Relaxed surfaces of Ca2Sn3O8 (C2/m)

Miller indices refer to the conventional cell with roughly a = 11.4 Å, b = 6.4 Å, c = 5.3 Å, beta = 110.7°. A slab's termination, or an adsorbate's site, needn't be the most stable one. Unless it was free, the lattice is the bulk crystal's, which may come from another functional.

A (100) slab with H added as an adsorbate (4 Ca, 1 H, 16 O and 6 Sn atoms, net moment 0.3 μB), relaxed in r2SCAN with the first 18 atoms held:
27
Lattice="5.3352 0 0 0 6.3487 0 0 0 25.0101" pbc="T T F"
Ca 3.293 0 6.658
O 0.024 0 7.341
O 2.416 1.745 7.511
O 5.117 3.174 7.538
O 2.416 4.604 7.511
Sn 0.686 1.54 8.56
Sn 3.355 3.174 8.627
Sn 0.686 4.809 8.56
O 1.409 0 9.695
O 1.546 3.174 9.684
O 4.348 1.747 9.755
O 4.348 4.602 9.755
Ca 3.367 0 10.941
Ca 5.306 3.174 11.57
O 1.792 0 12.826
O 4.325 1.428 12.755
O 1.928 3.174 12.815
O 4.325 4.921 12.755
Sn 5.3 0.035 13.83
Sn 2.699 4.686 13.938
Sn 2.648 1.637 13.976
O 3.553 6.327 14.976
O 0.918 1.371 15.06
O 3.361 3.165 15.166
O 0.917 4.926 15.237
H 1.219 5.567 15.909
Ca 5.303 2.994 16.141

A (100) slab with H added as an adsorbate (4 Ca, 1 H, 16 O and 6 Sn atoms, net moment 0.3 μB), relaxed in r2SCAN with the first 18 atoms held:
27
Lattice="5.3352 0 0 0 6.3487 0 0 0 25.0101" pbc="T T F"
Ca 3.293 0 6.658
O 0.024 0 7.341
O 2.416 1.745 7.511
O 5.117 3.174 7.538
O 2.416 4.604 7.511
Sn 0.686 1.54 8.56
Sn 3.355 3.174 8.627
Sn 0.686 4.809 8.56
O 1.409 0 9.695
O 1.546 3.174 9.684
O 4.348 1.747 9.755
O 4.348 4.602 9.755
Ca 3.367 0 10.941
Ca 5.306 3.174 11.57
O 1.792 0 12.826
O 4.325 1.428 12.755
O 1.928 3.174 12.815
O 4.325 4.921 12.755
Sn 0.029 0 13.849
Sn 2.637 1.682 13.934
Sn 2.638 4.665 13.936
O 0.916 1.434 15.005
O 0.915 4.914 15.005
O 3.562 0.001 15.099
O 3.359 3.173 15.171
Ca 0.077 3.174 16.012
H 3.527 0.002 16.078

A (100) slab (4 Ca, 16 O and 6 Sn atoms), relaxed in RPBE:
26
Lattice="5.4455 0 0 0 6.4709 0 0 0 25.2246" pbc="T T F"
Ca 3.392 0 7.961
O 0.051 0 8.608
O 2.49 1.781 8.777
O 5.243 3.235 8.804
O 2.49 4.69 8.777
Sn 0.729 1.571 9.853
Sn 3.453 3.235 9.918
Sn 0.729 4.9 9.853
O 1.47 0 11.004
O 1.61 3.235 11.003
O 4.468 1.78 11.077
O 4.468 4.691 11.077
Ca 3.458 0 12.281
Ca 5.431 3.235 12.943
O 4.421 1.456 14.147
O 4.421 5.015 14.147
O 1.834 0 14.222
O 1.974 3.235 14.22
Sn 5.436 0 15.307
Sn 2.715 1.664 15.372
Sn 2.715 4.807 15.372
O 3.647 0 16.42
O 0.954 1.454 16.447
O 0.954 5.017 16.447
O 3.393 3.235 16.616
Ca 0.052 3.235 17.263

A (100) slab with H added as an adsorbate (4 Ca, 1 H, 16 O and 6 Sn atoms), relaxed in RPBE with the first 18 atoms held:
27
Lattice="5.4455 0 0 0 6.4709 0 0 0 25.2246" pbc="T T F"
Ca 3.392 0 6.711
O 0.051 0 7.358
O 2.49 1.781 7.527
O 2.49 4.69 7.527
O 5.243 3.235 7.554
Sn 0.729 1.571 8.603
Sn 0.729 4.9 8.603
Sn 3.453 3.235 8.668
O 1.47 0 9.754
O 4.468 1.78 9.827
O 1.61 3.235 9.753
O 4.468 4.691 9.827
Ca 3.458 0 11.031
Ca 5.431 3.235 11.693
O 4.421 1.456 12.897
O 4.421 5.015 12.897
O 1.834 0 12.972
O 1.974 3.235 12.97
Sn 5.412 0.038 13.996
Sn 2.707 1.662 14.147
Sn 2.766 4.777 14.117
O 3.645 6.458 15.185
O 0.952 1.377 15.281
O 3.418 3.213 15.394
O 0.933 5.027 15.511
H 1.242 5.726 16.127
Ca 5.421 3.06 16.249

A (100) slab with H added as an adsorbate (4 Ca, 1 H, 16 O and 6 Sn atoms), relaxed in RPBE with the first 18 atoms held:
27
Lattice="5.4455 0 0 0 6.4709 0 0 0 25.2246" pbc="T T F"
Ca 3.392 0 6.711
O 0.051 0 7.358
O 2.49 1.781 7.527
O 2.49 4.69 7.527
O 5.243 3.235 7.554
Sn 0.729 1.571 8.603
Sn 0.729 4.9 8.603
Sn 3.453 3.235 8.668
O 1.47 0 9.754
O 4.468 1.78 9.827
O 1.61 3.235 9.753
O 4.468 4.691 9.827
Ca 3.458 0 11.031
Ca 5.431 3.235 11.693
O 4.421 1.456 12.897
O 4.421 5.015 12.897
O 1.834 0 12.972
O 1.974 3.235 12.97
Sn 0.042 0 14.02
Sn 2.698 1.715 14.108
Sn 2.699 4.755 14.11
O 0.946 1.448 15.218
O 0.946 5.022 15.218
O 3.652 0.001 15.331
O 3.406 3.234 15.402
Ca 0.07 3.235 16.111
H 3.615 0.002 16.314
